Orthorhombic Sc4BiSe3 from first principles

Sc4BiSe3 was derived from Sc4AsSe3 (I4/mmm; itself a constructed crystal) by replacing As by Bi, then rearranging the Bi and Se atoms into a pattern of space group Pmmm.

The geometry is from r2SCAN (our DFT code, 500 eV cutoff) under symmetry constraints. Values from the hybrid HSE06 (our DFT code) and PBEsol (GPAW) follow a separate relaxation.

Computing times, on virtual CPUs of a shared AMD EPYC server
Method | k-points | One run
r2SCAN (our DFT code) | 9×6×5 | 64 s on 1 CPU
r2SCAN (VASP) | 9×6×5 | not given
PBEsol (GPAW) | 9×6×5 | not given
LAK (VASP) | 9×6×5 | not given
HLE17 (VASP) | 9×6×5 | not given
HSE06 (our DFT code) | 7×5×4 | 80 s on 4 CPUs
One run is the wall time to compute the 8-atom cell from scratch, at fixed geometry with those k-points, plus any analysis of its bands, orbitals and charges, which differs between methods.

HSE06 tends to make a metal's bands too wide and its moments too large, so a GGA is often nearer to measurement. The density of states is a broadened average over interpolated bands, and can be 20% or more from the value at the Fermi level itself. The k-mesh alone can make changes of about 3% in the density of states, so its trend here is hardly resolved.

Property | Method and value
Formation energy (eV/atom) | r2SCAN gives −1.534, HSE06 gives −1.483, PBEsol gives −1.404
Volume per atom (Å³) | r2SCAN gives 22.11, HSE06 gives 21.85, PBEsol gives 21.30
Bulk modulus (GPa) | HSE06 gives 82
Density of states at E_F (states/eV per atom) | r2SCAN gives 0.56, HSE06 gives 0.45, PBEsol gives 0.55
Shear modulus (GPa) | HSE06 gives 43
Debye temperature from elasticity (K) | HSE06 gives 320

It has no band gap in r2SCAN, and the states at the Fermi level are mainly Sc d. It has none in HSE06 either.

At 0 K, the machine-learned potential PET-OMat-S finds no imaginary vibration in a supercell of 32 atoms.

data_Sc4BiSe3
_symmetry_space_group_name_H-M 'Pmmm'
_symmetry_Int_Tables_number 47
_cell_length_a 3.95
_cell_length_b 5.633
_cell_length_c 7.951
_cell_angle_alpha 90
_cell_angle_beta 90
_cell_angle_gamma 90
loop_
_atom_site_label
_atom_site_fract_x
_atom_site_fract_y
_atom_site_fract_z
Sc1 0.5 0 0.2729
Sc2 0 0.5 0
Sc3 0 0.5 0.5
Bi1 0 0 0
Se1 0 0 0.5
Se2 0.5 0.5 0.2531